Relaxed structures from a DFT study of an O vacancy near the interface of amorphous HfO2 on amorphous In3GaZn2O8

They can include metastable forms and reference structures, such as a clean host or a free molecule. Learned potentials proposed many of the starting structures, and made any amorphous part.

A reaction's end (Ga10H2Hf40In30O159Zn20, charge +2), relaxed in HSE06:
261
Lattice="11 0 0 0 11 0 0 0 26.6804" pbc="T T T"
In 1.726 9.229 0.214
O 5.109 10.797 0.484
Ga 0.663 4.052 0.647
O 3.403 8.002 0.722
In 9.487 1.784 0.906
O 10.433 5.396 0.875
O 4.093 4.577 1.06
O 0.335 7.815 1.06
Zn 5.107 1.65 1.171
H 3.493 3.912 1.433
O 6.953 5.29 1.515
Zn 6.928 7.406 1.493
O 7.421 9.562 1.48
O 8.86 7.295 1.554
H 1.748 5.229 1.729
In 9.605 9.371 1.738
O 0.667 2.723 1.949
In 4.817 9.326 1.905
O 0.707 10.193 1.871
In 1.835 0.954 2.01
In 3.648 6.308 2.323
Ga 0.639 6.431 2.252
Zn 7.211 0.294 2.35
O 9.231 0.371 2.444
Zn 5.786 4.06 2.396
In 8.844 5.219 2.377
O 3.592 2.022 2.499
O 6.451 2.234 2.46
O 9.162 3.163 2.728
O 5.328 7.455 2.777
O 3.099 10.237 2.862
O 2.034 7.198 3.239
O 5.768 10.545 3.499
O 10.519 5.882 3.592
In 1.489 9.138 3.647
O 4.619 4.87 3.732
O 10.251 9.066 3.84
Zn 4.176 0.528 3.867
Zn 7.752 2.43 3.935
In 0.059 3.422 3.971
Zn 3.464 3.216 4.094
O 0.71 1.273 4.246
O 7.954 5.629 4.285
In 9.956 0.116 4.479
In 5.808 6.533 4.733
In 9.255 7.361 4.666
O 1.904 4.061 4.757
O 7.284 8.079 4.831
O 8 0.648 4.896
In 6.653 9.909 5.324
O 3.501 1.503 5.377
O 9.878 3.671 5.631
O 3.852 6.992 5.649
O 7.116 3.097 5.659
O 1.818 9.315 5.68
Ga 8.166 4.629 5.873
In 1.496 1.127 6.235
In 2.624 5.36 6.237
O 4.682 9.852 6.178
O 6.388 5.512 6.412
O 10.629 0.048 6.491
O 9.914 7.922 6.531
Ga 3.349 8.559 6.481
Ga 4.271 0.534 6.852
In 7.648 1.425 6.928
Zn 5.573 3.658 6.918
Zn 0.316 9.183 6.965
O 7.405 10.373 7.2
O 5.587 1.639 7.385
O 3.864 4.314 7.479
O 8.88 5.309 7.451
O 1.046 5.557 7.497
In 10.623 3.992 7.677
O 2.741 0.318 7.79
O 0.867 2.259 7.909
Ga 9.175 7.053 7.94
O 9.091 2.317 8.053
Zn 6.406 6.077 8.223
O 2.838 8.169 8.206
In 10.311 0.588 8.569
O 7.571 7.58 8.735
O 6.357 4.098 8.835
O 0.503 9.794 8.837
Zn 1.499 6.767 8.998
In 7.047 9.687 9.102
O 10.427 7.041 9.292
Zn 5.435 1.343 9.418
Zn 2.12 1.992 9.379
In 4.319 4.494 9.549
In 2.654 9.824 9.502
O 4.992 10.415 9.56
O 7.305 1.234 9.705
In 8.051 3.361 9.741
O 9.066 10.055 9.726
O 10.063 4.245 9.791
O 3.994 2.481 9.875
O 5.298 6.439 9.854
O 2.686 5.693 10.259
Ga 10.527 8.821 10.259
O 10.443 1.218 10.518
O 2.328 0.477 10.708
O 1.334 8.064 10.702
Ga 9.821 5.923 10.779
In 7.035 7.078 11.017
O 6.637 9.093 11.137
In 8.54 0.594 11.247
O 1.668 2.985 11.194
O 8.037 5.286 11.16
In 3.815 7.206 11.157
O 9.181 7.685 11.335
O 3.568 9.169 11.548
Ga 5.16 10.146 11.538
In 10.626 3.048 11.584
Zn 0.779 0.403 11.84
O 8.527 2.715 11.754
In 3.583 1.936 11.925
O 4.061 4.088 12.106
In 2.053 4.81 12.111
O 10.827 9.709 12.095
O 5.434 0.891 12.22
O 10.897 5.251 12.169
O 5.438 6.779 12.571
In 1.348 8.347 12.788
Zn 8.071 4.228 12.891
O 8.065 10.706 13.011
In 9.147 8.815 13.096
O 10.857 1.543 13.161
O 2.632 6.628 13.183
Ga 5.005 5.114 13.263
O 2.646 1.024 13.578
O 5.212 9.865 13.683
O 6.419 4.108 13.789
O 10.726 7.511 13.864
O 1.264 3.971 13.963
Zn 5.887 8.068 14.042
O 7.752 7.776 14.121
Hf 6.387 0.405 14.212
O 9.213 4.618 14.411
Hf 10.985 5.601 14.374
Zn 3.395 10.383 14.371
Zn 9.816 0.777 14.698
Hf 1.22 2.068 14.685
O 2.24 8.787 14.697
O 4.353 5.318 15.004
O 5.234 1.933 15.084
Hf 3.171 7 15.342
O 0.536 0.01 15.41
O 8.116 0.416 15.384
Zn 8.29 6.747 15.592
O 10.465 2.478 15.672
O 4.898 8.011 15.731
Hf 5.861 3.901 15.751
O 1.499 5.956 15.84
O 5.883 10.766 16.208
O 2.487 2.404 16.251
O 10.008 5.958 16.265
O 7.514 2.791 16.36
Hf 9.252 3.888 16.43
O 7.001 5.429 16.401
O 3.167 10.702 16.36
Hf 1.365 9.755 16.662
Hf 4.366 1.244 16.822
O 7.634 7.928 17.111
Hf 7.824 0.9 17.302
O 2.528 7.83 17.328
Hf 5.837 8.963 17.3
O 4.725 3.425 17.357
O 10.823 8.277 17.356
O 0.128 4.131 17.622
Hf 0.612 6.387 17.65
O 9.535 10.67 17.67
Hf 1.985 3.296 17.944
O 8.637 4.639 18.241
O 5.959 1.289 18.297
O 9.225 2.045 18.303
Hf 9.079 8.806 18.349
Hf 7.075 6.008 18.375
O 5.289 7.32 18.425
O 7.267 10.061 18.522
O 1.372 10.617 18.504
O 3.378 1.887 18.681
O 2.173 5.188 18.742
O 4.609 9.798 18.791
O 0.865 2.088 19.088
Hf 3.495 8.074 19.216
Hf 10.491 0.517 19.287
Hf 5.219 2.988 19.403
Hf 10.039 3.657 19.451
O 6.091 4.753 19.468
O 10.66 5.872 19.543
O 8.327 7.181 19.52
O 1.46 7.717 19.793
O 10.136 9.405 19.954
Hf 2.585 0.556 20.052
Hf 6.194 10.973 20.153
O 6.769 2.238 20.508
O 9.882 1.931 20.742
Hf 1.496 5.779 20.659
O 3.667 6.658 20.655
O 4.526 1.051 20.754
O 8.711 4.464 20.791
O 2.942 9.604 20.809
O 0.731 0.112 21.01
O 0.509 3.989 21.028
O 4.275 3.725 21.095
O 7.939 10.858 21.052
Hf 9.283 6.345 21.157
Hf 0.718 9.034 21.271
O 2.294 1.933 21.59
O 5.787 9.6 21.703
Hf 7.381 3.445 21.944
O 0.09 6.967 21.926
Hf 0.366 2.12 22.05
O 7.981 7.633 22.102
Hf 4.359 5.502 22.165
O 6.35 5.169 22.5
Hf 4.057 2.184 22.58
O 2.275 5.671 22.553
Hf 7.957 9.633 22.561
Hf 4.012 9.252 22.687
O 10.063 9.379 22.765
O 2.006 8.535 22.887
O 8.817 5.449 23.092
O 3.953 0.16 23.202
O 6.076 2.313 23.197
O 8.684 2.682 23.303
O 4.885 7.294 23.38
O 3.998 4.063 23.568
O 0.524 0.661 23.703
Hf 7.196 6.678 23.703
O 0.278 3.22 23.799
Hf 1.324 6.865 23.869
O 8.496 10.97 24.158
O 7.174 8.646 24.292
O 3.028 2.001 24.518
Hf 9.589 4.197 24.501
Hf 10.358 10.235 24.608
Hf 7.347 1.71 24.706
O 6.069 0.095 24.827
O 10.824 5.91 24.895
O 3.824 9.287 24.872
Hf 1.035 1.882 25.249
O 2.719 6.347 25.205
O 0.51 8.514 25.224
Hf 4.112 0.349 25.292
O 7.924 3.511 25.547
Hf 3.885 3.958 25.519
O 5.329 5.553 25.483
O 8.242 6.285 25.476
Hf 4.385 7.433 25.52
O 5.052 2.392 26.047
Hf 7.14 9.843 26.074
O 10.752 0.542 26.177
O 10.457 3.085 26.201
O 9.189 9.135 26.164
O 2.037 3.546 26.255
Zn 6.96 4.956 26.322
Hf 9.945 7.145 26.304
O 2.363 0.317 26.525
O 7.821 0.896 26.617
O 5.962 8.159 26.617

A reaction's end (Ga10H2Hf40In30O159Zn20, charge +2), relaxed in HSE06:
261
Lattice="11 0 0 0 11 0 0 0 26.6804" pbc="T T T"
O 5.927 8.311 0.007
In 1.669 9.324 0.216
O 4.134 5.668 0.42
O 5.066 10.994 0.52
Ga 0.66 3.945 0.65
O 3.364 8.24 0.732
In 9.559 1.744 0.904
O 10.832 5.481 1.044
Zn 5.088 1.844 1.139
O 0.215 8.014 1.097
Zn 6.921 7.335 1.391
O 7.505 9.611 1.438
O 6.974 5.256 1.452
O 8.868 7.218 1.49
H 2.528 4.505 1.834
In 9.607 9.409 1.751
In 4.868 9.428 1.872
In 1.933 0.972 2.028
O 0.646 2.649 1.96
O 0.743 10.279 1.955
In 3.743 6.477 2.222
Zn 7.219 0.359 2.272
Ga 0.438 6.689 2.349
In 8.833 5.247 2.403
O 9.244 0.411 2.482
O 3.642 2.047 2.548
O 6.5 2.254 2.501
Zn 5.91 4.078 2.494
H 2.188 4.608 2.502
O 9.201 3.222 2.741
O 5.41 7.565 2.791
O 3.162 10.271 2.932
O 2.011 7.164 3.116
O 5.836 10.597 3.49
O 4.608 4.922 3.591
In 1.55 9.167 3.649
O 10.424 6.022 3.683
O 10.253 9.062 3.839
Zn 4.253 0.588 3.891
Zn 7.806 2.416 3.967
In 0.041 3.362 4.004
Zn 3.473 3.269 4.075
O 0.712 1.301 4.309
O 7.868 5.634 4.268
In 9.984 0.098 4.511
O 1.889 4.125 4.69
In 5.792 6.566 4.721
In 9.205 7.413 4.747
O 8.048 0.67 4.95
O 7.264 8.097 4.927
In 6.661 9.955 5.327
O 3.515 1.549 5.395
O 9.85 3.702 5.633
O 3.822 6.999 5.607
O 7.099 3.104 5.669
O 1.811 9.264 5.677
Ga 8.121 4.654 5.87
In 2.596 5.376 6.238
O 4.676 9.869 6.161
In 1.508 1.156 6.272
O 6.34 5.523 6.407
O 10.658 0.044 6.522
Ga 3.36 8.563 6.482
O 9.897 7.977 6.585
Ga 4.272 0.547 6.856
Zn 5.55 3.659 6.926
In 7.641 1.446 6.964
Zn 0.344 9.186 7.001
O 7.385 10.394 7.219
O 5.579 1.652 7.405
O 8.858 5.345 7.433
O 3.837 4.324 7.472
O 1.021 5.574 7.492
In 10.594 4.01 7.687
O 2.741 0.307 7.788
O 0.869 2.291 7.924
Ga 9.162 7.074 7.97
O 9.097 2.334 8.067
Zn 6.39 6.089 8.222
O 2.837 8.173 8.202
In 10.307 0.59 8.583
O 6.35 4.111 8.831
O 7.552 7.584 8.754
O 0.514 9.802 8.868
Zn 1.492 6.769 9.008
In 7.039 9.691 9.113
O 10.424 7.046 9.306
Zn 5.426 1.345 9.437
Zn 2.102 2.016 9.406
In 4.309 4.503 9.55
In 2.666 9.828 9.514
O 4.986 10.419 9.569
O 7.302 1.252 9.708
O 9.063 10.061 9.728
In 8.037 3.376 9.759
O 10.045 4.26 9.796
O 3.988 2.492 9.879
O 5.283 6.445 9.86
O 2.675 5.69 10.257
Ga 10.529 8.828 10.274
O 10.439 1.228 10.525
O 2.329 0.488 10.71
O 1.338 8.057 10.712
Ga 9.811 5.931 10.794
In 7.021 7.082 11.029
O 6.634 9.099 11.145
O 1.658 2.991 11.202
O 8.024 5.29 11.172
In 3.799 7.204 11.171
In 8.535 0.601 11.253
O 9.172 7.691 11.34
O 3.565 9.174 11.549
In 10.616 3.054 11.599
Ga 5.158 10.149 11.556
Zn 0.781 0.408 11.845
O 8.519 2.72 11.764
In 3.585 1.943 11.934
O 4.056 4.093 12.111
In 2.047 4.813 12.118
O 10.827 9.712 12.095
O 5.437 0.9 12.219
O 10.89 5.252 12.175
O 5.431 6.78 12.577
In 1.346 8.352 12.797
Zn 8.059 4.231 12.905
O 8.065 10.708 13.013
In 9.144 8.819 13.102
O 10.853 1.541 13.161
O 2.634 6.63 13.176
Ga 4.998 5.115 13.273
O 2.642 1.022 13.573
O 5.213 9.871 13.679
O 6.407 4.105 13.8
O 10.722 7.514 13.863
O 1.259 3.97 13.965
Zn 5.888 8.073 14.045
O 7.749 7.764 14.111
Hf 6.388 0.412 14.222
O 9.212 4.616 14.412
Hf 10.982 5.605 14.379
Zn 3.395 10.387 14.376
Zn 9.82 0.768 14.704
Hf 1.218 2.065 14.688
O 2.244 8.788 14.693
O 4.346 5.319 15.012
O 5.229 1.932 15.091
Hf 3.174 7.008 15.348
O 0.544 0.007 15.406
O 8.117 0.416 15.386
Zn 8.285 6.741 15.589
O 10.463 2.469 15.667
O 4.903 8.016 15.73
Hf 5.85 3.901 15.767
O 1.499 5.964 15.831
O 2.49 2.384 16.248
O 5.886 10.766 16.206
O 10.007 5.958 16.262
O 7.509 2.793 16.359
Hf 9.254 3.881 16.429
O 6.992 5.432 16.4
O 3.175 10.695 16.362
Hf 1.369 9.758 16.672
Hf 4.371 1.236 16.834
O 7.644 7.934 17.1
Hf 7.834 0.906 17.305
O 2.538 7.832 17.319
O 10.831 8.279 17.348
Hf 5.848 8.964 17.3
O 4.699 3.418 17.362
O 0.146 4.127 17.603
Hf 0.612 6.384 17.645
O 9.55 10.678 17.659
Hf 2.009 3.294 17.936
O 8.648 4.643 18.229
O 5.968 1.291 18.301
O 9.243 2.056 18.282
Hf 9.086 8.813 18.337
Hf 7.084 6.008 18.373
O 5.302 7.316 18.418
O 7.283 10.068 18.516
O 1.385 10.625 18.509
O 3.387 1.874 18.694
O 2.186 5.186 18.722
O 4.629 9.792 18.788
O 0.886 2.104 19.093
Hf 3.506 8.064 19.208
Hf 10.515 0.526 19.274
Hf 5.219 2.981 19.425
Hf 10.059 3.662 19.438
O 6.092 4.741 19.44
O 10.67 5.864 19.528
O 8.34 7.19 19.509
O 1.461 7.713 19.768
O 10.143 9.422 19.938
Hf 2.61 0.565 20.087
Hf 6.211 10.974 20.157
O 6.789 2.239 20.508
Hf 1.508 5.774 20.632
O 3.661 6.634 20.634
O 9.899 1.93 20.721
O 4.547 1.047 20.777
O 8.724 4.471 20.766
O 2.952 9.588 20.783
O 0.746 0.12 21.011
O 0.518 3.982 21.027
O 4.307 3.699 21.134
O 7.946 10.842 21.068
Hf 9.268 6.353 21.162
Hf 0.718 9.037 21.236
O 2.322 1.924 21.652
O 5.806 9.588 21.692
Hf 7.413 3.458 21.929
O 0.09 6.961 21.91
Hf 0.376 2.135 22.048
O 7.968 7.604 22.11
Hf 4.374 5.516 22.188
O 6.378 5.176 22.429
O 2.262 5.642 22.515
Hf 7.913 9.565 22.54
Hf 4.1 2.185 22.65
Hf 4.01 9.191 22.656
O 10.07 9.363 22.742
O 1.983 8.552 22.861
O 8.822 5.416 23.083
O 3.982 0.114 23.196
O 6.137 2.327 23.218
O 8.78 2.66 23.245
O 4.81 7.329 23.287
O 4.021 4.078 23.616
O 0.581 0.646 23.703
O 0.352 3.21 23.824
Hf 7.168 6.602 23.803
Hf 1.326 6.864 23.8
O 8.49 10.912 24.16
O 7.129 8.625 24.312
Hf 9.629 4.221 24.478
Hf 7.468 1.702 24.641
O 3.163 1.945 24.633
Hf 10.39 10.208 24.554
O 6.06 0.207 24.902
O 10.895 5.889 24.919
O 3.796 9.214 24.868
O 2.772 6.287 25.045
O 5.689 5.802 25.118
Hf 1.11 1.854 25.24
O 0.532 8.505 25.213
Hf 4.078 0.173 25.276
O 7.994 3.497 25.48
O 8.363 6.246 25.484
Hf 3.801 4.266 25.581
Hf 4.401 7.363 25.634
Hf 7.207 9.873 26.035
O 9.209 9.124 26.099
O 10.787 0.525 26.154
O 10.466 3.095 26.212
O 2.091 3.524 26.337
Zn 6.709 4.629 26.327
Hf 9.96 7.165 26.259
O 5.225 3.135 26.403
O 2.353 0.341 26.534
O 7.886 0.921 26.597
